Relaxed structures: P-6m2 TaN(11-20) on P63mc ZnO(11-20)

2 cells of TaN(11-20) on 1 of ZnO(11-20), with [1-100] along [0001]; the film is strained by +2.5% and −2.8% in the plane and +0.0% along its normal. The learned potential PET-MAD placed the film on the substrate, for up to three pairs of terminations. DFT then relaxed up to 6 Å on each side of the interface, with the rest of the substrate held and the rest of the film rigid, and the same atoms of each slab alone.

The slab of P63mc ZnO(11-20) alone (28 O and 28 Zn atoms), relaxed in r2SCAN+rVV10:
56
Lattice="5.2019 0 0 0 5.5981 0 0 0 34.56" pbc="T T F"
O 3.242 0.98 6.785
O 0.642 4.628 6.788
Zn 5.065 0.711 7.031
Zn 2.465 4.895 7.033
O 0.631 1.843 8.407
Zn 2.601 1.911 8.356
Zn 0 3.692 8.354
O 3.232 3.761 8.406
O 3.218 0.95 10.003
Zn 5.193 0.916 10.037
O 0.618 4.651 10.004
Zn 2.592 4.683 10.038
O 0.627 1.866 11.626
Zn 2.603 1.866 11.626
Zn 0.002 3.732 11.626
O 3.228 3.732 11.626
Zn 0.002 0.933 13.242
O 3.228 0.933 13.242
O 0.627 4.665 13.242
Zn 2.603 4.665 13.242
O 0.627 1.866 14.858
Zn 2.603 1.866 14.858
Zn 0.002 3.732 14.858
O 3.228 3.732 14.858
Zn 0.002 0.933 16.474
O 3.228 0.933 16.474
O 0.627 4.665 16.474
Zn 2.603 4.665 16.474
O 0.627 1.866 18.09
Zn 2.603 1.866 18.09
Zn 0.002 3.732 18.09
O 3.228 3.732 18.09
Zn 0.002 0.933 19.706
O 3.228 0.933 19.706
O 0.627 4.665 19.706
Zn 2.603 4.665 19.706
O 0.627 1.866 21.322
Zn 2.603 1.866 21.322
Zn 0.002 3.732 21.322
O 3.228 3.732 21.322
Zn 0.009 0.931 22.938
O 3.236 0.932 22.928
O 0.635 4.665 22.929
Zn 2.61 4.666 22.939
Zn 2.606 1.879 24.522
Zn 0.005 3.716 24.521
O 0.632 1.851 24.556
O 3.233 3.744 24.556
Zn 0.012 0.892 26.203
O 3.243 0.953 26.153
O 0.642 4.641 26.152
Zn 2.613 4.702 26.203
Zn 2.476 2.081 27.535
Zn 5.077 3.513 27.534
O 0.649 1.825 27.773
O 3.251 3.769 27.774

The strained slab of P-6m2 TaN(11-20) alone (16 N and 16 Ta atoms), relaxed in r2SCAN+rVV10:
32
Lattice="5.2019 0 0 0 5.5981 0 0 0 24" pbc="T T F"
Ta 4.256 0.508 6.963
N 2.761 1.907 7.029
Ta 4.256 3.307 6.963
N 2.761 4.706 7.029
Ta 1.784 0.507 8.309
N 0.066 1.907 8.328
Ta 1.784 3.306 8.309
N 0.066 4.706 8.328
Ta 4.376 0.507 9.807
N 2.63 1.907 9.808
Ta 4.376 3.306 9.807
N 2.63 4.706 9.808
Ta 1.768 0.507 11.264
N 0.046 1.907 11.273
Ta 1.768 3.306 11.264
N 0.046 4.706 11.273
Ta 4.366 0.508 12.735
N 2.65 1.906 12.729
Ta 4.366 3.307 12.735
N 2.65 4.705 12.729
Ta 1.767 0.507 14.188
N 0.032 1.906 14.173
Ta 1.767 3.306 14.188
N 0.032 4.705 14.173
Ta 4.386 0.509 15.697
N 2.65 1.905 15.692
Ta 4.386 3.308 15.697
N 2.65 4.704 15.692
Ta 1.638 0.508 17.033
N 0.133 1.907 16.98
Ta 1.638 3.308 17.033
N 0.133 4.705 16.98
